Relaxed crystal structures

Sr2HfZrS6 (P21/c), relaxed in r2SCAN:
{"group": "P2_1/n", "cell": {"a": 6.754, "b": 7.119, "c": 9.776, "beta": 89.96}, "sites": [["Sr", "4e", 0.9762, 0.078, 0.2497], ["Hf", "2c", 0, 0.5, 0], ["Zr", "2b", 0.5, 0, 0], ["S", "4e", 0.0958, 0.4812, 0.2488], ["S", "4e", 0.6944, 0.3038, 0.049], ["S", "4e", 0.1919, 0.1987, 0.9511]]}

HfZrO2S2 (P21), relaxed in r2SCAN:
{"group": "P2_1", "cell": {"a": 5.702, "b": 5.702, "c": 5.701, "beta": 89.94}, "sites": [["Hf", "2a", 0.07, 0.071, 0.8208], ["Zr", "2a", 0.5713, 0.4296, 0.6795], ["S", "2a", 0.3298, 0.3322, 0.0822], ["S", "2a", 0.8334, 0.1689, 0.419], ["O", "2a", 0.6563, 0.6548, 0.4026], ["O", "2a", 0.1534, 0.845, 0.0928]]}

HfZrBr8 (P2), relaxed in r2SCAN:
{"group": "P2", "cell": {"a": 6.869, "b": 8.034, "c": 6.609, "beta": 108.02}, "sites": [["Hf", "1a", 0, 0.162, 0], ["Zr", "1b", 0, 0.8475, 0.5], ["Br", "2e", 0.2243, 0.1141, 0.7455], ["Br", "2e", 0.7752, 0.8992, 0.7581], ["Br", "2e", 0.7525, 0.361, 0.7753], ["Br", "2e", 0.2521, 0.6488, 0.724]]}

HfZrO2Se2 (P21), relaxed in r2SCAN:
{"group": "P2_1", "cell": {"a": 5.826, "b": 5.826, "c": 5.826, "beta": 89.91}, "sites": [["Hf", "2a", 0.0769, 0.075, 0.8278], ["Zr", "2a", 0.5777, 0.4201, 0.6728], ["Se", "2a", 0.3395, 0.3384, 0.0914], ["Se", "2a", 0.842, 0.1568, 0.4098], ["O", "2a", 0.6525, 0.6476, 0.3977], ["O", "2a", 0.1481, 0.847, 0.0972]]}

HfZrN2Cl2 (R3m), relaxed in r2SCAN:
{"group": "R3m", "cell": {"a": 3.596, "c": 28.647}, "sites": [["Hf", "3a", 0, 0, 0.1201], ["Zr", "3a", 0, 0, 0.8779], ["N", "3a", 0, 0, 0.195], ["N", "3a", 0, 0, 0.8019], ["Cl", "3a", 0, 0, 0.3905], ["Cl", "3a", 0, 0, 0.6077]]}

Hf2ZrTaO3NS4 (P1), relaxed in r2SCAN:
{"group": "P1", "cell": {"a": 5.677, "b": 5.649, "c": 5.669, "alpha": 89.15, "beta": 90.01, "gamma": 89.83}, "sites": [["Ta", "1a", 0.073, 0.065, 0.078], ["Zr", "1a", 0.5731, 0.4299, 0.9302], ["Hf", "1a", 0.9324, 0.5763, 0.4288], ["Hf", "1a", 0.4245, 0.9345, 0.5665], ["S", "1a", 0.3311, 0.3351, 0.3278], ["S", "1a", 0.8307, 0.1669, 0.6759], ["S", "1a", 0.6744, 0.8352, 0.1604], ["S", "1a", 0.1629, 0.6753, 0.8322], ["O", "1a", 0.649, 0.6552, 0.6477], ["N", "1a", 0.1552, 0.8552, 0.3311], ["O", "1a", 0.3355, 0.1535, 0.8542], ["O", "1a", 0.8549, 0.3351, 0.1599]]}

Hf3Zr3Ta2O6N2S8 (P1), relaxed in r2SCAN:
{"group": "P1", "cell": {"a": 8.028, "b": 8.003, "c": 5.676, "alpha": 89.36, "beta": 89.37, "gamma": 90.26}, "sites": [["Ta", "1a", 0.069, 0.996, 0.078], ["Ta", "1a", 0.568, 0.4954, 0.0775], ["Zr", "1a", 0.5008, 0.9282, 0.9301], ["Zr", "1a", 0.0008, 0.4276, 0.9299], ["Zr", "1a", 0.7545, 0.8221, 0.428], ["Hf", "1a", 0.2538, 0.3216, 0.4287], ["Hf", "1a", 0.6786, 0.2552, 0.5666], ["Hf", "1a", 0.1795, 0.7542, 0.5676], ["S", "1a", 0.3329, 0.0015, 0.3279], ["S", "1a", 0.8327, 0.5004, 0.3265], ["S", "1a", 0.4972, 0.6675, 0.6763], ["S", "1a", 0.9982, 0.1676, 0.6758], ["S", "1a", 0.7549, 0.0813, 0.1592], ["S", "1a", 0.2538, 0.5796, 0.1606], ["S", "1a", 0.4183, 0.2564, 0.8323], ["S", "1a", 0.9197, 0.7558, 0.8339], ["O", "1a", 0.6507, 0.0041, 0.6493], ["O", "1a", 0.1512, 0.5024, 0.6475], ["N", "1a", 0.5044, 0.3496, 0.3312], ["N", "1a", 0.0064, 0.8495, 0.3314], ["O", "1a", 0.244, 0.9092, 0.8542], ["O", "1a", 0.7439, 0.4092, 0.8532], ["O", "1a", 0.5932, 0.7389, 0.1576], ["O", "1a", 0.095, 0.2396, 0.1596]]}

Hf3Zr3Mo4N6S8Br6 (P3), relaxed in r2SCAN:
{"group": "P3", "cell": {"a": 6.326, "c": 17.164}, "sites": [["Mo", "1a", 0, 0, 0], ["Mo", "3d", 0.4997, 0.0001, 0], ["S", "1c", "2/3", "1/3", 0.0909], ["S", "3d", 0.1672, 0.3334, 0.0908], ["S", "1c", "2/3", "1/3", 0.9091], ["S", "3d", 0.1672, 0.3334, 0.9092], ["Br", "3d", 0.3338, 0.0005, 0.3101], ["Br", "3d", 0.3337, 0.0003, 0.69], ["Hf", "1a", 0, 0, 0.4248], ["Hf", "1b", "1/3", "2/3", 0.4248], ["Hf", "1c", "2/3", "1/3", 0.4247], ["N", "1a", 0, 0, 0.549], ["N", "1b", "1/3", "2/3", 0.549], ["N", "1c", "2/3", "1/3", 0.549], ["Zr", "3d", 0.6667, 0, 0.5747], ["N", "3d", 0.6667, -0.0001, 0.4488]]}

Hf3Zr3Mo4N6S8Br3F3 (P3), relaxed in r2SCAN:
{"group": "P3", "cell": {"a": 6.284, "c": 15.756}, "sites": [["Mo", "1a", 0, 0, 0], ["Mo", "3d", 0.4995, 0.0001, 0], ["S", "1c", "2/3", "1/3", 0.0995], ["S", "3d", 0.1674, 0.3334, 0.0994], ["S", "1c", "2/3", "1/3", 0.9005], ["S", "3d", 0.1677, 0.3334, 0.9007], ["Br", "3d", 0.3337, 0.0003, 0.3375], ["F", "3d", 0.337, 0.0035, 0.7006], ["Hf", "1a", 0, 0, 0.4634], ["Hf", "1b", "1/3", "2/3", 0.4634], ["Hf", "1c", "2/3", "1/3", 0.4629], ["N", "1a", 0, 0, 0.5977], ["N", "1b", "1/3", "2/3", 0.5976], ["N", "1c", "2/3", "1/3", 0.5966], ["Zr", "3d", 0.6666, 0.0008, 0.6255], ["N", "3d", 0.6667, -0.0003, 0.4897]]}

Hf3Zr3Mo4N6S8Br4F2 (P3), relaxed in r2SCAN:
{"group": "P3", "cell": {"a": 6.289, "c": 16.842}, "sites": [["Mo", "1a", 0, 0, 0], ["Mo", "3d", 0.5, 0, 0], ["S", "1c", "2/3", "1/3", 0.0931], ["S", "3d", 0.1667, 0.3333, 0.0929], ["S", "1c", "2/3", "1/3", 0.907], ["S", "3d", 0.1667, 0.3333, 0.9071], ["Br", "1a", 0, 0, 0.3047], ["Br", "1b", "1/3", "2/3", 0.3047], ["F", "1c", "2/3", "1/3", 0.3562], ["Br", "1a", 0, 0, 0.6952], ["Br", "1b", "1/3", "2/3", 0.6952], ["F", "1c", "2/3", "1/3", 0.6437], ["Hf", "3d", 0.3399, 0.0066, 0.4235], ["N", "3d", 0.3302, -0.0031, 0.5495], ["Zr", "3d", 0.6667, 0.0068, 0.5759], ["N", "3d", 0.6667, -0.0038, 0.4482]]}

Hf3Zr3W4N6S8Br4F2 (P3), relaxed in r2SCAN:
{"group": "P3", "cell": {"a": 6.289, "c": 16.879}, "sites": [["W", "1a", 0, 0, 0], ["W", "3d", 0.5, 0, 0], ["S", "1c", "2/3", "1/3", 0.0932], ["S", "3d", 0.1667, 0.3333, 0.0931], ["S", "1c", "2/3", "1/3", 0.9068], ["S", "3d", 0.1667, 0.3333, 0.9069], ["Br", "1a", 0, 0, 0.3052], ["Br", "1b", "1/3", "2/3", 0.3052], ["F", "1c", "2/3", "1/3", 0.3565], ["Br", "1a", 0, 0, 0.6948], ["Br", "1b", "1/3", "2/3", 0.6948], ["F", "1c", "2/3", "1/3", 0.6434], ["Hf", "3d", 0.3399, 0.0066, 0.4238], ["N", "3d", 0.3302, -0.0031, 0.5494], ["Zr", "3d", 0.6667, 0.0068, 0.5758], ["N", "3d", 0.6667, -0.0038, 0.4484]]}

Hf3Zr3W4N6S8Cl4F2 (P3), relaxed in r2SCAN:
{"group": "P3", "cell": {"a": 6.272, "c": 16.313}, "sites": [["W", "1a", 0, 0, 0], ["W", "3d", 0.5, 0, 0], ["S", "1c", "2/3", "1/3", 0.0966], ["S", "3d", 0.1667, 0.3333, 0.0965], ["S", "1c", "2/3", "1/3", 0.9034], ["S", "3d", 0.1667, 0.3333, 0.9035], ["Cl", "1a", 0, 0, 0.31], ["Cl", "1b", "1/3", "2/3", 0.31], ["F", "1c", "2/3", "1/3", 0.3506], ["Cl", "1a", 0, 0, 0.6899], ["Cl", "1b", "1/3", "2/3", 0.6899], ["F", "1c", "2/3", "1/3", 0.6492], ["Hf", "3d", 0.3387, 0.0054, 0.4211], ["N", "3d", 0.3307, -0.0026, 0.5508], ["Zr", "3d", 0.6667, 0.0056, 0.5785], ["N", "3d", 0.6667, -0.0029, 0.4469]]}

Hf3Zr3W4N6S8Br4F2 (R3), relaxed in r2SCAN:
{"group": "R3", "cell": {"a": 6.293, "c": 50.632}, "sites": [["W", "3a", 0, 0, 0], ["W", "9b", 0.5, 0, 0], ["S", "3a", 0, 0, 0.6977], ["S", "9b", 0.1666, 0.3333, 0.031], ["S", "3a", 0, 0, 0.6356], ["S", "9b", 0.1667, 0.3334, 0.969], ["Br", "3a", 0, 0, 0.1019], ["Br", "3a", 0, 0, 0.4348], ["F", "3a", 0, 0, 0.7861], ["Br", "3a", 0, 0, 0.2315], ["Br", "3a", 0, 0, 0.8985], ["F", "3a", 0, 0, 0.5473], ["Hf", "9b", 0.3417, 0.0106, 0.1414], ["N", "9b", 0.339, 0.014, 0.1832], ["Zr", "9b", 0.6582, -0.0105, 0.1919], ["N", "9b", 0.6612, -0.0139, 0.1495]]}

Hf3Zr3Mo4N6S8Br4F2 (R3), relaxed in r2SCAN:
{"group": "R3", "cell": {"a": 6.293, "c": 50.521}, "sites": [["Mo", "3a", 0, 0, 0], ["Mo", "9b", 0.5, 0, 0], ["S", "3a", 0, 0, 0.6977], ["S", "9b", 0.1666, 0.3333, 0.031], ["S", "3a", 0, 0, 0.6357], ["S", "9b", 0.1667, 0.3334, 0.9691], ["Br", "3a", 0, 0, 0.1018], ["Br", "3a", 0, 0, 0.4347], ["F", "3a", 0, 0, 0.786], ["Br", "3a", 0, 0, 0.2316], ["Br", "3a", 0, 0, 0.8986], ["F", "3a", 0, 0, 0.5474], ["Hf", "9b", 0.3417, 0.0106, 0.1413], ["N", "9b", 0.339, 0.014, 0.1832], ["Zr", "9b", 0.6582, -0.0105, 0.1919], ["N", "9b", 0.6612, -0.0139, 0.1494]]}

Hf3Zr3Mo4N6S8Br4F2 (P1), relaxed in r2SCAN:
{"group": "P1", "cell": {"a": 6.296, "b": 6.296, "c": 17.058, "alpha": 85.67, "beta": 95.05, "gamma": 120}, "sites": [["Mo", "1a", 0, 0, 0], ["Mo", "1a", 0.5, 0, -0.0001], ["Mo", "1a", -0.0001, 0.4998, -0.0002], ["Mo", "1a", 0.5, 0.5001, -0.0002], ["S", "1a", 0.6833, 0.3229, 0.092], ["S", "1a", 0.1836, 0.3231, 0.092], ["S", "1a", 0.1835, 0.8226, 0.092], ["S", "1a", 0.6831, 0.8227, 0.092], ["S", "1a", 0.6498, 0.3438, 0.9077], ["S", "1a", 0.1499, 0.3437, 0.9077], ["S", "1a", 0.1498, 0.8437, 0.908], ["S", "1a", 0.6501, 0.8441, 0.9077], ["Br", "1a", 0.054, -0.0334, 0.2981], ["F", "1a", 0.397, 0.6272, 0.3515], ["F", "1a", 0.7304, 0.2939, 0.3516], ["Hf", "1a", 0.4187, -0.0471, 0.4188], ["Hf", "1a", 0.0759, 0.2957, 0.4188], ["Hf", "1a", 0.7331, 0.6101, 0.4188], ["N", "1a", 0.7571, -0.0499, 0.4428], ["N", "1a", 0.0803, 0.627, 0.4428], ["N", "1a", 0.4035, 0.2734, 0.4428], ["N", "1a", 0.4384, -0.0613, 0.5432], ["N", "1a", 0.0985, 0.2786, 0.5432], ["N", "1a", 0.7587, 0.5989, 0.5432], ["Zr", "1a", 0.7725, -0.0642, 0.5694], ["Zr", "1a", 0.1033, 0.605, 0.5694], ["Zr", "1a", 0.434, 0.2665, 0.5694], ["Br", "1a", 0.1244, -0.0772, 0.6855], ["Br", "1a", 0.4578, 0.5888, 0.6867], ["Br", "1a", 0.7912, 0.2556, 0.6867]]}
